Relaxed crystal structures

KNbO3 (Fd-3m), relaxed in HSE06:
{"group": "Fd-3m", "origin": 2, "cell": {"a": 10.56}, "sites": [["Nb", "16c", 0, 0, 0], ["K", "16d", 0.5, 0.5, 0.5], ["O", "48f", 0.3127, 0.125, 0.125]]}

KNbO3 (R-3), relaxed in HSE06:
{"group": "R-3", "cell": {"a": 5.436, "c": 17.855}, "sites": [["K", "6c", 0, 0, 0.1386], ["Nb", "6c", 0, 0, 0.3452], ["O", "18f", 0.0059, 0.4259, 0.9356]]}

CaNbO4 (P21/c), relaxed in HSE06:
{"group": "P2_1/c", "cell": {"a": 7.82, "b": 5.751, "c": 7.423, "beta": 117.98}, "sites": [["Ca", "4e", 0.368, 0.7753, 0.2568], ["Nb", "4e", 0.1645, 0.2276, 0.3547], ["O", "4e", 0.205, 0.1378, 0.1189], ["O", "4e", 0.0743, 0.5822, 0.2407], ["O", "4e", 0.4554, 0.4111, 0.4219], ["O", "4e", 0.3202, -0.008, 0.4995]]}
